Relaxed structures from a DFT study of AlCl3 adsorbed on Ge(100)-(2×1), with one OH and one H on each dimer, and every OH on the same side of the row

They can include metastable forms and reference structures, such as a clean host or a free molecule. Learned potentials proposed many of the starting structures, and made any amorphous part.

A slab (AlCl3Ge56H24O4), relaxed in r2SCAN+rVV10 with the first 32 atoms held:
88
Lattice="11.3135 0 0 0 11.3135 0 0 0 32" pbc="T T F"
H 3.679 0.85 5.012
H 9.329 0.845 5
H 4.81 1.982 5.005
H 10.466 1.981 5.005
H 0.845 3.673 5
H 6.507 3.678 5.011
H 1.98 4.81 5.005
H 7.639 4.811 5.005
H 3.673 6.502 5
H 9.335 6.507 5.012
H 4.809 7.638 5.005
H 10.467 7.639 5.005
H 0.85 9.335 5.012
H 6.502 9.33 5
H 1.982 10.467 5.005
H 7.637 10.466 5.005
Ge 2.828 0 5.94
Ge 8.485 0 5.94
Ge 0 2.828 5.94
Ge 5.657 2.828 5.94
Ge 2.828 5.657 5.94
Ge 8.485 5.657 5.94
Ge 0 8.485 5.94
Ge 5.657 8.485 5.94
Ge 1.414 1.414 7.354
Ge 7.071 1.414 7.354
Ge 4.243 4.243 7.354
Ge 9.899 4.243 7.354
Ge 1.414 7.071 7.354
Ge 7.071 7.071 7.354
Ge 4.243 9.899 7.354
Ge 9.899 9.899 7.354
Ge 11.294 0.025 8.762
Ge 2.804 2.846 8.762
Ge 8.511 2.823 8.762
Ge 0.014 5.621 8.755
Ge 5.64 5.679 8.764
Ge 2.862 8.472 8.758
Ge 8.46 8.505 8.761
Ge 5.663 11.289 8.758
Ge 4.229 1.405 10.098
Ge 7.089 4.264 10.104
Ge 9.88 7.042 10.079
Ge 1.443 9.923 10.086
Ge 9.909 1.432 10.25
Ge 7.052 9.894 10.245
Ge 1.397 4.226 10.254
Ge 4.251 7.078 10.253
Ge 5.694 2.798 11.421
Ge 0.055 8.427 11.371
Ge 2.803 0.035 11.521
Ge 8.473 5.682 11.525
Ge 8.463 0.022 11.659
Ge 2.828 5.645 11.67
Ge 5.652 8.493 11.739
Ge 11.299 2.835 11.756
Ge 9.976 9.787 12.809
Ge 4.334 4.153 12.902
Ge 7.003 1.483 13.021
Ge 1.353 7.117 12.988
Ge 4.164 9.989 13.035
Ge 1.474 1.393 13.137
Ge 9.802 4.315 13.065
Ge 7.115 7.025 13.115
Ge 0.51 10.664 14.112
Ge 9.115 8 14.209
Ge 5.158 0.513 14.301
Ge 3.451 2.353 14.283
Ge 7.936 3.342 14.31
Ge 6.13 5.088 14.265
Ge 10.826 6.166 14.287
Ge 2.325 8.953 14.27
H 5.551 0.156 15.74
H 11.2 5.874 15.746
H 2.603 8.613 15.737
H 8.254 2.962 15.758
O 9.066 8.928 15.794
O 11.007 10.84 15.823
O 3.359 3.186 15.869
O 5.542 5.492 15.902
H 10.272 10.182 15.95
Cl 11.238 2.642 16.173
H 4.854 4.858 16.158
H 2.988 2.602 16.547
H 8.788 8.418 16.564
Al 0.213 0.724 17.072
Cl 2.331 0.375 17.194
Cl 10.395 0.318 18.789

A slab (AlCl3Ge56H24O4), relaxed in r2SCAN+rVV10 with the first 32 atoms held:
88
Lattice="11.3135 0 0 0 11.3135 0 0 0 32" pbc="T T F"
H 3.679 0.85 5.012
H 9.329 0.845 5
H 4.81 1.982 5.005
H 10.466 1.981 5.005
H 0.845 3.673 5
H 6.507 3.678 5.011
H 1.98 4.81 5.005
H 7.639 4.811 5.005
H 3.673 6.502 5
H 9.335 6.507 5.012
H 4.809 7.638 5.005
H 10.467 7.639 5.005
H 0.85 9.335 5.012
H 6.502 9.33 5
H 1.982 10.467 5.005
H 7.637 10.466 5.005
Ge 2.828 0 5.94
Ge 8.485 0 5.94
Ge 0 2.828 5.94
Ge 5.657 2.828 5.94
Ge 2.828 5.657 5.94
Ge 8.485 5.657 5.94
Ge 0 8.485 5.94
Ge 5.657 8.485 5.94
Ge 1.414 1.414 7.354
Ge 7.071 1.414 7.354
Ge 4.243 4.243 7.354
Ge 9.899 4.243 7.354
Ge 1.414 7.071 7.354
Ge 7.071 7.071 7.354
Ge 4.243 9.899 7.354
Ge 9.899 9.899 7.354
Ge 11.297 0.022 8.764
Ge 2.803 2.848 8.76
Ge 8.519 2.815 8.758
Ge 0.006 5.633 8.758
Ge 5.638 5.682 8.762
Ge 2.855 8.479 8.762
Ge 8.46 8.503 8.763
Ge 5.671 11.278 8.755
Ge 4.223 1.386 10.079
Ge 7.1 4.266 10.086
Ge 9.886 7.062 10.098
Ge 1.432 9.921 10.104
Ge 1.395 4.237 10.244
Ge 4.253 7.089 10.25
Ge 9.908 1.422 10.253
Ge 7.054 9.883 10.254
Ge 5.711 2.771 11.372
Ge 0.037 8.455 11.421
Ge 2.817 0.025 11.525
Ge 8.46 5.692 11.521
Ge 11.309 2.837 11.739
Ge 2.807 5.679 11.66
Ge 8.485 11.302 11.67
Ge 5.643 8.492 11.756
Ge 4.319 4.131 12.811
Ge 9.991 9.811 12.902
Ge 7.01 1.461 12.988
Ge 9.821 4.333 13.035
Ge 1.347 7.141 13.02
Ge 1.459 1.369 13.115
Ge 7.131 7.05 13.137
Ge 4.146 9.972 13.064
Ge 6.167 5.007 14.113
Ge 3.459 2.343 14.21
Ge 5.17 0.509 14.287
Ge 7.982 3.297 14.27
Ge 10.814 6.171 14.302
Ge 9.108 8.011 14.283
Ge 2.28 9 14.309
Ge 0.474 10.746 14.265
H 5.544 0.216 15.745
H 8.26 2.956 15.736
H 11.208 5.814 15.74
O 3.411 3.268 15.797
O 5.353 5.181 15.825
H 2.599 8.62 15.757
O 9.016 8.845 15.867
O 11.201 11.152 15.902
H 4.62 4.522 15.953
Cl 5.581 8.294 16.197
H 10.513 10.519 16.159
H 8.646 8.262 16.547
H 3.135 2.756 16.565
Al 5.882 6.37 17.078
Cl 8.002 6.022 17.177
Cl 4.773 5.944 18.805
